Relaxed surfaces of Sb8Te3 (R-3m)

Miller indices refer to the conventional cell with roughly a = 4.4 Å, c = 64.8 Å. A slab's termination, or an adsorbate's site, needn't be the most stable one. Unless it was free, the lattice is the bulk crystal's, which may come from another functional.

A (1 1 -2 18) slab (48 Sb and 18 Te atoms), relaxed in r2SCAN+D4 with the first 24 atoms held:
66
Lattice="7.4689 0 0 2.4896 25.2768 0 0 0 25.2417" pbc="T T F"
Sb 8.714 13.663 10.692
Sb 7.469 18.131 10.845
Sb 6.224 22.922 11.189
Sb 2.49 2.059 11.308
Sb 1.245 6.466 11.424
Te 7.469 11.109 11.68
Te 6.224 15.346 11.695
Te 4.979 19.583 11.709
Sb 3.734 24.225 11.965
Sb 7.469 3.356 12.081
Sb 6.224 7.769 12.201
Sb 4.979 12.56 12.545
Sb 3.734 17.028 12.697
Sb 2.49 21.818 13.041
Sb 6.224 0.955 13.161
Sb 4.979 5.362 13.277
Te 3.734 10.005 13.533
Te 2.49 14.242 13.547
Te 8.714 18.479 13.561
Sb 7.469 23.122 13.817
Sb 3.734 2.252 13.933
Sb 2.49 6.666 14.053
Sb 1.245 11.456 14.397
Sb 7.469 15.925 14.549
Sb 7.557 20.857 7.486
Sb 6.311 25.041 7.57
Sb 2.522 3.896 7.652
Sb 7.457 5.21 7.84
Te 6.43 18.291 7.844
Sb 1.107 7.951 7.852
Te 5.175 22.382 7.851
Te 7.524 13.377 8.089
Sb 6.363 9.617 8.387
Sb 1.528 1.219 8.528
Sb 5.196 14.639 8.915
Sb 3.9 19.284 9.112
Sb 2.438 23.834 9.42
Sb 6.183 3.188 9.51
Sb 4.99 7.479 9.589
Te 3.726 12.313 9.71
Te 2.554 16.672 9.914
Te 8.767 20.901 10.09
Sb 3.709 4.478 10.204
Sb 2.5 8.765 10.232
Sb 7.547 25.268 10.165
Sb 6.214 20.823 15.009
Sb 5.005 25.11 15.037
Sb 1.167 4.32 15.077
Te 7.416 8.687 15.151
Te 6.16 12.916 15.328
Te 4.988 17.275 15.531
Sb 7.51 1.123 15.732
Sb 3.724 22.108 15.653
Sb 6.276 5.753 15.822
Sb 4.814 10.303 16.13
Sb 3.518 14.948 16.326
Sb 4.696 3.092 16.713
Sb 2.351 19.971 16.855
Te 8.658 16.211 17.153
Te 3.538 7.206 17.391
Te 2.283 11.297 17.398
Sb 7.607 21.636 17.389
Sb 8.725 24.377 17.401
Sb 3.703 0.414 17.59
Sb 2.403 4.546 17.671
Sb 1.157 8.731 17.755

A (0 1 -1 41) slab (64 Sb and 24 Te atoms), relaxed in r2SCAN+D4 with the first 48 atoms held:
88
Lattice="4.3122 0 0 2.1561 55.4652 0 0 0 29.2777" pbc="T T F"
Te 4.312 52.23 11.526
Sb 4.312 41.454 11.634
Sb 4.312 25.288 11.795
Te 4.312 14.512 11.903
Sb 4.312 30.785 11.995
Sb 4.312 9.269 12.298
Sb 4.312 20.112 12.348
Te 4.312 3.92 12.446
Sb 2.156 43.193 12.543
Sb 2.156 54.037 12.593
Sb 2.156 32.521 12.897
Te 2.156 48.794 12.988
Sb 2.156 38.017 13.097
Sb 2.156 21.852 13.257
Te 2.156 11.075 13.365
Sb 2.156 27.348 13.457
Sb 2.156 5.832 13.76
Sb 2.156 16.676 13.81
Te 2.156 0.484 13.908
Sb 4.312 39.757 14.005
Sb 4.312 50.601 14.055
Sb 4.312 29.085 14.359
Te 4.312 45.358 14.45
Sb 4.312 34.581 14.559
Sb 4.312 18.416 14.719
Te 4.312 7.639 14.827
Sb 4.312 23.912 14.919
Sb 4.312 2.396 15.222
Sb 4.312 13.24 15.272
Te 2.156 52.513 15.37
Sb 2.156 36.32 15.467
Sb 2.156 47.164 15.517
Sb 2.156 25.648 15.821
Te 2.156 41.921 15.913
Sb 2.156 31.145 16.021
Sb 2.156 14.979 16.181
Te 2.156 4.203 16.289
Sb 2.156 20.476 16.381
Sb 2.156 9.803 16.735
Sb 4.312 54.425 16.685
Te 4.312 49.076 16.832
Sb 4.312 32.884 16.929
Sb 4.312 43.728 16.979
Sb 4.312 22.212 17.283
Te 4.312 38.485 17.375
Sb 4.312 27.708 17.483
Sb 4.312 11.543 17.643
Te 4.312 0.766 17.751
Te 4.312 6.996 7.227
Sb 2.156 8.844 8.439
Te 2.156 3.512 8.543
Sb 4.312 48.279 9.007
Sb 4.312 37.587 9.195
Sb 4.312 5.325 9.52
Sb 4.312 26.996 9.511
Te 4.312 10.707 9.585
Sb 2.156 49.865 10.041
Te 4.312 0.18 10.08
Sb 2.156 39.23 10.094
Sb 2.156 44.763 10.146
Sb 2.156 34.156 10.531
Sb 2.156 28.553 10.608
Te 2.156 7.324 10.906
Sb 2.156 23.558 10.907
Sb 2.156 12.788 11.041
Sb 2.156 1.991 11.117
Sb 4.312 46.405 11.169
Sb 4.312 35.825 11.497
Sb 4.312 17.172 17.781
Sb 4.312 6.592 18.109
Sb 2.156 40.208 18.237
Sb 2.156 51.006 18.161
Sb 2.156 29.438 18.371
Te 2.156 45.673 18.371
Sb 2.156 18.841 18.747
Sb 2.156 24.444 18.67
Sb 2.156 8.234 19.132
Sb 2.156 3.132 19.237
Sb 2.156 13.767 19.184
Te 4.312 52.817 19.198
Te 4.312 42.289 19.693
Sb 4.312 26.001 19.767
Sb 4.312 47.672 19.758
Sb 4.312 15.41 20.082
Sb 4.312 4.718 20.271
Te 2.156 49.485 20.735
Sb 2.156 44.152 20.839
Te 4.312 46.001 22.051

A (1 2 -3 14) slab (64 Sb and 24 Te atoms), relaxed in r2SCAN+D4 with the first 33 atoms held:
88
Lattice="11.4089 0 0 0 22.6925 0 0 0 24.7904" pbc="T T F"
Sb 2.445 3.932 10.463
Sb 0 5.521 10.453
Sb 8.964 7.892 10.681
Sb 6.519 9.474 10.669
Sb 4.075 11.846 10.897
Sb 1.63 13.434 10.887
Te 10.594 16.061 11.192
Sb 8.149 17.814 11.232
Te 5.704 19.825 11.35
Te 0.815 0.895 11.509
Sb 3.26 21.835 11.469
Sb 9.779 3.522 11.814
Sb 7.334 5.111 11.804
Sb 4.89 7.483 12.032
Sb 2.445 9.064 12.02
Sb 0 11.436 12.248
Sb 8.964 13.024 12.238
Te 6.519 15.651 12.543
Sb 4.075 17.404 12.583
Te 1.63 19.415 12.701
Sb 10.594 21.425 12.819
Te 8.149 0.486 12.859
Sb 5.704 3.113 13.165
Sb 3.26 4.701 13.155
Sb 0.815 7.073 13.382
Sb 9.779 8.654 13.37
Sb 7.334 11.026 13.598
Sb 4.89 12.615 13.588
Te 2.445 15.242 13.894
Sb 0 16.995 13.934
Te 8.964 19.005 14.052
Te 4.075 0.076 14.21
Sb 6.519 21.016 14.17
Te 0.169 17.282 7.216
Sb 9.162 18.787 7.3
Te 6.618 21.13 7.381
Sb 4.02 0.449 7.631
Te 1.782 2.366 7.718
Sb 10.533 4.817 7.801
Sb 8.296 6.558 8.03
Sb 5.472 8.673 8.093
Sb 3.322 10.424 8.25
Sb 0.406 12.406 8.532
Te 7.35 16.966 8.483
Te 2.533 20.9 8.532
Te 9.179 2.349 8.624
Sb 9.787 14.385 8.585
Sb 5.029 19.042 8.551
Sb 11.34 0.501 8.741
Sb 10.457 9.802 8.878
Sb 6.513 4.6 9.065
Sb 1.544 8.454 9.3
Sb 4.219 6.272 9.393
Sb 5.567 13.77 9.424
Sb 8.019 12.382 9.585
Sb 0.922 18.024 9.809
Sb 7.565 22.289 9.813
Te 3.354 16.429 9.918
Te 9.789 20.108 9.884
Te 5.022 1.257 10.175
Sb 1.618 2.68 14.523
Sb 10.536 4.151 14.625
Sb 8.089 6.673 14.737
Sb 3.207 10.664 14.879
Sb 0.718 12.081 14.944
Sb 5.688 8.208 15.051
Te 9.852 14.82 15.163
Sb 7.457 16.291 15.173
Sb 8.868 1.846 15.516
Sb 2.343 20.069 15.517
Te 11.386 22.127 15.602
Te 4.828 18.278 15.681
Sb 6.595 3.597 15.817
Sb 3.885 5.788 15.861
Sb 1.65 7.544 16.139
Sb 10.413 9.824 16.121
Sb 8.23 11.631 16.291
Sb 3.376 15.987 16.49
Te 5.684 14.148 16.612
Te 0.772 18.024 16.652
Sb 4.83 1.582 16.822
Sb 9.676 20.232 16.768
Te 7.263 21.752 16.816
Sb 2.597 3.303 17.113
Sb 11.29 5.639 17.267
Sb 9.109 7.371 17.324
Sb 4.183 11.683 17.396
Sb 6.343 9.839 17.467

A (21-31) slab (64 Sb and 24 Te atoms), relaxed in r2SCAN+D4 with the first 36 atoms held:
88
Lattice="11.4089 0 0 2.4448 21.7206 0 0 0 26.7097" pbc="T T F"
Sb 3.26 6.31 11.103
Te 3.26 0.061 11.238
Sb 5.704 15.533 11.373
Sb 5.704 10.172 11.49
Te 5.704 3.718 11.629
Sb 8.149 19.834 11.751
Sb 8.149 14.027 11.877
Sb 8.149 7.847 12.011
Sb 8.149 2.039 12.136
Te 10.594 18.156 12.258
Sb 10.594 11.702 12.398
Sb 10.594 6.34 12.514
Te 10.594 0.092 12.649
Sb 13.039 15.564 12.785
Sb 1.63 10.202 12.901
Te 1.63 3.748 13.041
Sb 4.075 19.865 13.162
Sb 4.075 14.057 13.288
Sb 4.075 7.877 13.422
Sb 4.075 2.07 13.548
Te 6.519 18.186 13.669
Sb 6.519 11.732 13.809
Sb 6.519 6.371 13.925
Te 6.519 0.122 14.06
Sb 8.964 15.595 14.196
Sb 8.964 10.233 14.312
Te 8.964 3.779 14.452
Sb 11.409 19.895 14.573
Sb 11.409 14.088 14.699
Sb 11.409 7.908 14.833
Sb 11.409 2.101 14.959
Te 2.445 18.217 15.08
Sb 2.445 11.763 15.22
Sb 2.445 6.401 15.336
Te 2.445 0.153 15.472
Sb 4.89 15.625 15.607
Te 6.376 3.611 7.358
Sb 6.522 15.75 7.497
Sb 8.678 2.051 8.031
Sb 8.476 13.734 8.08
Sb 11.515 11.63 8.318
Te 0.043 0.035 8.444
Te 2.367 3.682 8.739
Sb 2.363 15.806 8.736
Sb 4.701 14.195 9.041
Sb 4.92 19.492 8.997
Sb 2.071 9.815 9.141
Sb 4.765 2.274 9.225
Sb 7.195 11.311 9.158
Te 7.309 17.932 9.3
Sb 4.98 7.81 9.411
Te 7.337 0.119 9.624
Sb 7.11 6.109 9.946
Sb 9.728 10.23 9.987
Sb 9.753 15.439 9.987
Te 9.778 3.672 10.13
Sb 12.143 7.439 10.242
Sb 12.282 20.158 10.191
Sb 12.225 13.971 10.382
Sb 0.845 1.961 10.467
Te 3.172 18.002 10.67
Sb 3.247 11.653 11.069
Sb 4.903 10.282 15.641
Te 4.977 3.932 16.04
Sb 7.304 19.974 16.243
Sb 7.333 7.963 16.328
Sb 7.276 1.776 16.518
Sb 7.415 14.496 16.468
Te 9.78 18.263 16.58
Sb 9.805 6.495 16.722
Sb 9.83 11.704 16.723
Sb 12.449 15.826 16.764
Te 9.776 0.095 17.085
Sb 3.169 14.125 17.298
Te 0.84 4.002 17.41
Sb 3.384 19.66 17.484
Sb 12.363 10.623 17.552
Sb 6.079 12.12 17.569
Sb 3.229 2.443 17.713
Sb 3.448 7.74 17.669
Sb 5.786 6.128 17.974
Te 5.783 18.252 17.971
Te 5.662 0.179 18.266
Sb 8.043 10.305 18.391
Sb 11.083 8.201 18.63
Sb 10.88 19.884 18.679
Sb 1.627 6.185 19.212
Te 13.183 18.324 19.351

A (1 1 -2 12) slab (72 Sb and 27 Te atoms), relaxed in r2SCAN+D4:
99
Lattice="7.4689 0 0 2.4896 23.3654 0 0 0 32.0367" pbc="T T F"
Sb 8.463 16.184 7.326
Te 5.419 22.599 7.52
Sb 4.92 9.348 7.674
Te 6.192 17.775 7.668
Sb 6.218 5.31 7.88
Sb 3.712 6.664 7.919
Sb 2.744 11.155 8.066
Te 7.382 13.765 8.299
Sb 7.567 1.239 8.362
Sb 3.94 20.564 8.568
Sb 5.16 2.667 8.964
Te 8.993 22.023 9.027
Sb 5.024 15.403 9.058
Sb 1.35 9.056 9.434
Te 2.418 17.043 9.684
Sb 2.425 4.762 9.755
Sb 6.314 10.391 9.966
Sb 3.732 0.292 10.268
Sb 7.399 6.06 10.366
Te 3.751 12.75 10.405
Sb 7.518 19.076 10.442
Sb 1.306 1.694 10.972
Sb 8.82 14.347 11.098
Te 5.145 20.642 11.225
Sb 5.046 8.254 11.418
Sb 6.102 3.75 11.627
Te 6.179 16.192 11.625
Sb 2.573 9.699 11.972
Sb 3.672 5.235 12.284
Sb 2.505 22.838 12.33
Sb 3.663 18.066 12.555
Te 7.607 12.125 12.721
Sb 5.064 0.86 12.951
Te 8.642 19.557 13.065
Sb 5.194 13.718 13.224
Sb 1.297 7.479 13.31
Sb 2.411 3.06 13.749
Te 2.479 15.421 13.773
Sb 6.295 8.896 13.927
Sb 6.228 22.026 14.3
Sb 7.469 4.442 14.355
Sb 7.383 17.123 14.585
Sb 1.291 0.079 14.936
Te 3.894 11.379 14.859
Te 4.868 18.681 15.121
Sb 4.985 6.663 15.198
Sb 1.43 12.936 15.395
Sb 6.2 2.22 15.678
Sb 2.528 8.059 15.855
Te 6.224 14.611 16.018
Sb 2.451 21.163 16.182
Sb 3.759 3.637 16.359
Sb 3.549 16.287 16.642
Sb 7.463 22.56 16.838
Te 7.581 10.542 16.916
Sb 1.199 5.778 17.1
Te 8.554 17.844 17.178
Sb 5.065 12.1 17.452
Sb 2.49 1.415 17.681
Sb 6.22 7.197 17.736
Sb 6.153 20.327 18.11
Sb 7.547 2.797 18.288
Te 2.5 13.801 18.263
Sb 3.682 21.744 18.727
Sb 7.254 15.505 18.813
Te 3.806 9.666 18.972
Sb 4.895 4.997 19.086
Te 4.841 17.097 19.316
Sb 1.316 11.157 19.482
Sb 2.474 6.385 19.706
Sb 6.286 0.622 19.752
Sb 2.406 19.523 20.065
Sb 3.857 2.107 20.409
Te 6.269 13.03 20.412
Sb 7.402 20.969 20.619
Te 7.304 8.581 20.811
Sb 3.628 14.876 20.939
Sb 1.184 4.163 21.064
Sb 4.93 10.146 21.595
Te 8.697 16.473 21.632
Sb 5.049 23.163 21.671
Sb 6.227 5.565 21.769
Sb 6.134 18.831 22.071
Sb 7.534 1.095 22.282
Te 2.562 12.18 22.353
Sb 3.629 20.167 22.603
Te 3.455 7.2 23.01
Sb 7.424 13.819 22.979
Sb 4.798 3.19 23.073
Sb 1.04 8.659 23.469
Sb 2.391 4.618 23.675
Te 5.066 15.457 23.738
Sb 2.235 18.068 23.971
Sb 8.737 22.559 24.117
Sb 3.74 0.547 24.157
Te 6.256 11.448 24.369
Sb 7.528 19.875 24.363
Te 7.029 6.623 24.517
Sb 3.985 13.039 24.711

A (1 2 -3 14) slab (64 Sb and 24 Te atoms), relaxed in r2SCAN+D4 with the first 33 atoms held:
88
Lattice="11.4089 0 0 0 22.6925 0 0 0 24.9675" pbc="T T F"
Sb 2.445 9.531 10.523
Sb 0 11.113 10.511
Sb 8.964 13.485 10.739
Sb 6.519 15.073 10.729
Te 4.075 17.7 11.034
Sb 1.63 19.453 11.074
Te 10.594 21.463 11.192
Sb 8.149 0.781 11.31
Te 5.704 2.534 11.35
Sb 0.815 6.75 11.646
Sb 3.26 5.161 11.656
Sb 9.779 9.122 11.874
Sb 7.334 10.703 11.862
Sb 4.89 13.075 12.089
Sb 2.445 14.663 12.079
Te 0 17.29 12.385
Sb 8.964 19.043 12.425
Te 6.519 21.054 12.543
Sb 4.075 0.372 12.661
Te 1.63 2.125 12.701
Sb 10.594 4.752 13.006
Sb 8.149 6.34 12.996
Sb 5.704 8.712 13.224
Sb 3.26 10.293 13.212
Sb 0.815 12.665 13.44
Sb 9.779 14.254 13.43
Te 7.334 16.88 13.735
Sb 4.89 18.633 13.775
Te 2.445 20.644 13.894
Sb 0 22.655 14.012
Te 8.964 1.715 14.052
Sb 4.075 5.93 14.347
Sb 6.519 4.342 14.357
Te 0.132 22.651 7.313
Sb 9.149 1.753 7.445
Te 6.752 4.015 7.568
Sb 3.982 6.351 7.698
Sb 1.81 8.165 7.896
Sb 10.431 10.393 7.867
Sb 8.257 12.127 8.096
Sb 5.459 14.334 8.202
Sb 3.27 16.08 8.42
Sb 9.983 20.411 8.425
Te 2.623 3.914 8.542
Te 0.894 18.686 8.459
Sb 4.891 2.152 8.602
Te 7.437 22.475 8.573
Sb 11.395 6.252 8.901
Sb 9.16 8.011 9.17
Sb 6.467 10.184 9.153
Sb 4.188 11.88 9.431
Sb 1.477 14.093 9.445
Sb 10.535 15.697 9.661
Te 8.116 18.128 9.709
Sb 5.73 19.671 9.671
Sb 0.978 1.138 9.82
Te 9.912 2.868 9.958
Sb 7.381 5.546 10.015
Te 3.341 21.942 10.078
Sb 4.997 7.085 10.297
Sb 1.585 8.309 14.623
Sb 10.646 9.888 14.813
Sb 8.062 12.312 14.779
Te 3.223 16.444 14.931
Sb 5.663 13.828 14.986
Sb 0.683 18.19 15.148
Te 9.825 20.133 15.189
Sb 7.302 22.117 15.225
Sb 2.43 3.524 15.307
Sb 0.121 5.231 15.639
Te 5.018 1.182 15.735
Sb 8.816 7.437 15.66
Sb 6.569 9.198 15.949
Sb 3.91 11.429 15.951
Sb 1.703 13.207 16.167
Te 10.429 15.618 16.384
Sb 8.205 17.538 16.395
Sb 3.157 21.882 16.514
Te 0.9 0.924 16.644
Te 5.67 19.556 16.603
Sb 9.73 3.231 16.671
Sb 7.518 4.982 16.936
Sb 4.8 7.295 17.061
Sb 2.626 9.022 17.234
Sb 11.3 11.345 17.321
Sb 9.099 13.137 17.333
Sb 4.171 17.25 17.49
Te 6.379 15.516 17.585

A (1 2 -3 14) slab (64 Sb and 24 Te atoms), relaxed in r2SCAN+D4 with the first 33 atoms held:
88
Lattice="11.4089 0 0 0 22.6925 0 0 0 24.9675" pbc="T T F"
Sb 2.445 9.531 10.523
Sb 0 11.113 10.511
Sb 8.964 13.485 10.739
Sb 6.519 15.073 10.729
Te 4.075 17.7 11.034
Sb 1.63 19.453 11.074
Te 10.594 21.463 11.192
Sb 8.149 0.781 11.31
Te 5.704 2.534 11.35
Sb 0.815 6.75 11.646
Sb 3.26 5.161 11.656
Sb 9.779 9.122 11.874
Sb 7.334 10.703 11.862
Sb 4.89 13.075 12.089
Sb 2.445 14.663 12.079
Te 0 17.29 12.385
Sb 8.964 19.043 12.425
Te 6.519 21.054 12.543
Sb 4.075 0.372 12.661
Te 1.63 2.125 12.701
Sb 10.594 4.752 13.006
Sb 8.149 6.34 12.996
Sb 5.704 8.712 13.224
Sb 3.26 10.293 13.212
Sb 0.815 12.665 13.44
Sb 9.779 14.254 13.43
Te 7.334 16.88 13.735
Sb 4.89 18.633 13.775
Te 2.445 20.644 13.894
Sb 0 22.655 14.012
Te 8.964 1.715 14.052
Sb 4.075 5.93 14.347
Sb 6.519 4.342 14.357
Te 0.132 22.672 7.321
Sb 9.136 1.804 7.461
Te 6.743 4.021 7.581
Sb 3.988 6.382 7.691
Sb 1.791 8.162 7.901
Sb 10.435 10.396 7.873
Sb 8.247 12.113 8.082
Sb 5.463 14.342 8.18
Sb 3.226 16.04 8.287
Sb 9.999 20.429 8.445
Te 2.641 3.939 8.512
Te 0.891 18.679 8.454
Te 7.433 22.519 8.499
Sb 4.892 2.144 8.59
Sb 11.385 6.241 8.906
Sb 6.464 10.18 9.149
Sb 9.155 8.011 9.177
Sb 1.489 14.113 9.437
Sb 4.2 11.905 9.454
Sb 10.541 15.708 9.668
Te 8.101 18.112 9.696
Sb 1.002 1.181 9.788
Sb 5.753 19.701 9.759
Te 9.898 2.869 10.026
Sb 7.369 5.547 10.041
Te 3.319 21.942 10.088
Sb 4.977 7.088 10.309
Sb 1.595 8.308 14.624
Sb 10.642 9.879 14.836
Sb 8.089 12.324 14.785
Te 3.231 16.475 14.924
Sb 5.675 13.832 15.002
Sb 0.736 18.268 15.129
Te 9.807 20.14 15.158
Sb 7.323 22.186 15.245
Sb 2.448 3.559 15.295
Sb 0.124 5.236 15.642
Te 4.983 1.167 15.729
Sb 8.818 7.443 15.656
Sb 6.567 9.196 15.961
Sb 3.927 11.442 15.955
Sb 1.713 13.212 16.169
Sb 8.195 17.542 16.406
Te 10.458 15.649 16.483
Sb 3.148 21.851 16.539
Te 0.856 0.845 16.658
Sb 9.763 3.253 16.723
Te 5.696 19.554 16.683
Sb 7.535 4.988 16.937
Sb 4.812 7.29 17.081
Sb 2.642 9.026 17.222
Sb 11.325 11.349 17.329
Sb 9.152 13.186 17.329
Sb 4.194 17.302 17.506
Te 6.379 15.505 17.566

A (1 1 -2 15) slab (96 Sb and 36 Te atoms), relaxed in r2SCAN+D4 with the first 46 atoms held:
132
Lattice="14.9378 0 0 -1.2448 24.2442 0 0 0 25.8672" pbc="T T F"
Te 6.224 22.327 11.002
Te 13.693 22.327 11.002
Te 0 18.101 11.312
Te 7.469 18.101 11.312
Sb 1.245 13.452 11.411
Sb 8.714 13.452 11.411
Sb 2.49 9.049 11.632
Sb 9.959 9.049 11.632
Sb 3.734 4.639 11.85
Sb 11.203 4.639 11.85
Sb 3.734 24.081 11.873
Sb 11.203 24.081 11.873
Sb 6.224 14.811 12.086
Sb 13.693 14.811 12.086
Sb 4.979 19.614 12.063
Sb 12.448 19.614 12.063
Sb 0 10.401 12.304
Sb 7.469 10.401 12.304
Sb 1.245 5.998 12.525
Sb 8.714 5.998 12.525
Te 2.49 1.35 12.624
Te 9.959 1.35 12.624
Te 2.49 21.368 12.934
Te 9.959 21.368 12.934
Te 3.734 17.142 13.243
Te 11.203 17.142 13.243
Sb 4.979 12.494 13.342
Sb 12.448 12.494 13.342
Sb 6.224 8.09 13.564
Sb 13.693 8.09 13.564
Sb 0 3.681 13.781
Sb 7.469 3.681 13.781
Sb 0 23.122 13.804
Sb 7.469 23.122 13.804
Sb 2.49 13.853 14.017
Sb 9.959 13.853 14.017
Sb 1.245 18.655 13.994
Sb 8.714 18.655 13.994
Sb 3.734 9.443 14.235
Sb 11.203 9.443 14.235
Sb 4.979 5.039 14.456
Sb 12.448 5.039 14.456
Te 6.224 0.391 14.555
Te 13.693 0.391 14.555
Te 6.224 20.409 14.865
Te 13.693 20.409 14.865
Te 0.133 0.188 7.222
Te 0.17 20.347 7.421
Te 7.704 20.138 7.46
Sb 2.466 10.619 7.839
Sb 1.081 14.741 7.802
Sb 9.943 10.607 7.867
Sb 8.568 14.748 7.856
Sb -0.045 11.992 7.965
Sb 7.447 11.988 7.964
Sb 11.223 6.391 8.101
Sb 3.792 6.452 8.095
Sb 12.658 2.086 8.156
Sb 5.358 21.472 8.2
Sb 12.92 21.924 8.151
Sb 5.079 2.238 8.317
Sb 13.897 16.509 8.385
Sb 6.466 16.519 8.47
Te 2.697 3.661 8.659
Te 10.12 3.747 8.669
Te 10.064 23.936 8.846
Sb 1.555 8.013 8.945
Sb 8.979 7.975 8.959
Te 2.648 23.637 9.062
Te 3.856 19.29 9.183
Te 11.28 19.033 9.411
Sb 4.97 14.349 9.526
Sb 12.442 14.372 9.519
Sb 6.18 10.047 9.746
Sb 13.648 10.06 9.745
Sb 1.4 0.879 9.839
Sb 8.924 0.984 9.986
Sb -0.046 5.41 10.001
Sb 7.442 5.457 9.998
Sb 8.856 20.382 10.039
Sb 1.42 20.827 9.951
Sb 2.491 15.687 10.113
Sb 9.989 15.739 10.173
Sb 3.689 11.369 10.337
Sb 11.165 11.379 10.348
Sb 5.051 6.902 10.615
Sb 12.513 6.879 10.618
Te 13.847 2.526 10.728
Te 6.232 2.471 10.864
Te 7.461 16.021 15.004
Te -0.154 15.966 15.14
Sb 1.18 11.613 15.249
Sb 8.642 11.59 15.252
Sb 2.528 7.113 15.519
Sb 10.004 7.123 15.53
Sb 3.704 2.753 15.695
Sb 11.202 2.805 15.754
Sb 3.592 22.354 15.829
Sb 6.251 13.035 15.869
Sb 13.739 13.081 15.867
Sb 4.769 17.508 15.881
Sb 11.029 21.909 15.917
Sb 12.293 17.612 16.028
Sb 0.045 8.432 16.122
Sb 7.513 8.445 16.121
Sb 1.251 4.12 16.348
Sb 8.723 4.143 16.341
Te 1.169 23.703 16.456
Te 8.592 23.446 16.684
Te 9.8 19.099 16.806
Sb 4.714 10.517 16.908
Sb 12.138 10.478 16.922
Te 2.384 18.8 17.021
Te 3.573 14.745 17.198
Te 10.996 14.831 17.208
Sb 7.227 1.972 17.397
Sb 14.734 1.983 17.482
Sb 8.614 16.253 17.55
Sb 1.035 16.406 17.712
Sb -0.471 20.812 17.716
Sb 7.09 21.264 17.667
Sb 9.901 12.04 17.772
Sb 2.47 12.101 17.766
Sb 6.246 6.504 17.904
Sb 13.738 6.5 17.902
Sb 5.125 3.744 18.011
Sb 3.75 7.885 18.001
Sb 11.227 7.872 18.028
Sb 12.612 3.751 18.066
Te 12.278 22.389 18.446
Te 4.744 22.598 18.407
Te 13.56 18.304 18.645

A (1 1 -2 15) slab (48 Sb and 18 Te atoms), relaxed in r2SCAN+D4 with the first 25 atoms held:
66
Lattice="7.4689 0 0 -1.2448 24.2442 0 0 0 25.5579" pbc="T T F"
Te 6.224 18.492 10.693
Te 0 14.266 11.002
Sb 1.245 9.618 11.102
Sb 2.49 5.214 11.323
Sb 3.734 0.804 11.541
Sb 3.734 20.246 11.564
Sb 6.224 10.976 11.776
Sb 4.979 15.779 11.753
Sb 0 6.567 11.994
Sb 1.245 2.163 12.216
Te 1.245 21.759 12.315
Te 2.49 17.533 12.624
Te 3.734 13.307 12.934
Sb 4.979 8.659 13.033
Sb 6.224 4.256 13.254
Sb 0 19.287 13.495
Sb 6.224 24.09 13.472
Sb 2.49 10.018 13.708
Sb 1.245 14.82 13.685
Sb 3.734 5.608 13.926
Sb 4.979 1.205 14.147
Te 4.979 20.8 14.246
Te 6.224 16.574 14.555
Te 0 12.349 14.865
Sb 1.245 7.7 14.964
Te 0.191 16.422 7.137
Sb 2.466 6.866 7.558
Sb 1.082 11.067 7.608
Sb -0.014 8.255 7.706
Sb 3.775 2.591 7.772
Sb 5.359 17.689 7.956
Sb 3.848 22.682 7.968
Te 1.459 24.083 8.332
Sb 6.51 12.855 8.377
Sb 1.532 4.173 8.617
Te 2.586 19.857 8.697
Te 3.831 15.475 8.919
Sb 4.975 10.566 9.225
Sb 6.198 6.248 9.423
Sb -0.01 1.706 9.677
Sb 1.443 17.06 9.69
Sb 0.226 21.309 9.68
Sb 2.537 11.913 9.934
Sb 3.708 7.552 10.04
Sb 5.046 3.069 10.287
Te 5.005 22.848 10.525
Sb 2.537 3.283 15.24
Sb 2.477 23.181 15.428
Sb 3.573 18.503 15.52
Sb 6.308 9.182 15.55
Sb 4.899 13.823 15.732
Sb 0.04 4.577 15.826
Sb 1.26 0.287 16.04
Te 1.18 19.94 16.118
Sb 4.726 6.703 16.577
Te 2.349 15.227 16.55
Te 3.625 11.015 16.883
Sb 6.07 22.424 17.266
Sb 1.19 12.725 17.39
Sb -0.523 17.084 17.425
Sb 2.521 8.326 17.457
Sb 6.246 2.645 17.606
Sb 3.767 4.058 17.714
Sb 3.886 24.134 17.763
Te 4.721 18.709 18.081
Te 6.049 14.58 18.333

A (1 1 -2 15) slab (48 Sb and 18 Te atoms), relaxed in r2SCAN+D4 with the first 25 atoms held:
66
Lattice="7.4689 0 0 -1.2448 24.2442 0 0 0 25.5579" pbc="T T F"
Te 6.224 18.492 10.693
Te 0 14.266 11.002
Sb 1.245 9.618 11.102
Sb 2.49 5.214 11.323
Sb 3.734 0.804 11.541
Sb 3.734 20.246 11.564
Sb 6.224 10.976 11.776
Sb 4.979 15.779 11.753
Sb 0 6.567 11.994
Sb 1.245 2.163 12.216
Te 1.245 21.759 12.315
Te 2.49 17.533 12.624
Te 3.734 13.307 12.934
Sb 4.979 8.659 13.033
Sb 6.224 4.256 13.254
Sb 0 19.287 13.495
Sb 6.224 24.09 13.472
Sb 2.49 10.018 13.708
Sb 1.245 14.82 13.685
Sb 3.734 5.608 13.926
Sb 4.979 1.205 14.147
Te 4.979 20.8 14.246
Te 6.224 16.574 14.555
Te 0 12.349 14.865
Sb 1.245 7.7 14.964
Te 0.192 16.447 7.129
Sb 2.467 6.869 7.563
Sb 1.068 11.051 7.607
Sb -0.024 8.251 7.699
Sb 3.8 2.648 7.769
Sb 5.355 17.705 7.955
Sb 3.899 22.778 7.96
Te 1.507 24.157 8.325
Sb 6.491 12.847 8.37
Sb 1.523 4.183 8.605
Te 2.573 19.805 8.731
Te 3.827 15.484 8.901
Sb 4.971 10.565 9.231
Sb 6.19 6.25 9.429
Sb -0.009 1.706 9.683
Sb 1.458 17.087 9.667
Sb 0.24 21.327 9.684
Sb 2.521 11.914 9.932
Sb 3.697 7.557 10.051
Sb 5.047 3.076 10.304
Te 5.002 22.837 10.534
Sb 2.546 3.287 15.236
Sb 6.305 9.178 15.547
Sb 3.581 18.496 15.519
Sb 2.489 23.202 15.461
Sb 4.904 13.838 15.729
Sb 0.048 4.592 15.817
Sb 1.253 0.296 16.044
Te 1.174 19.922 16.113
Sb 4.738 6.711 16.575
Te 2.356 15.237 16.565
Te 3.631 11.016 16.88
Sb 6.053 22.437 17.257
Sb 1.179 12.745 17.393
Sb -0.517 17.081 17.435
Sb 2.534 8.339 17.451
Sb 6.256 2.676 17.618
Sb 3.765 4.068 17.714
Sb 3.891 24.176 17.781
Te 4.73 18.704 18.086
Te 6.059 14.565 18.338
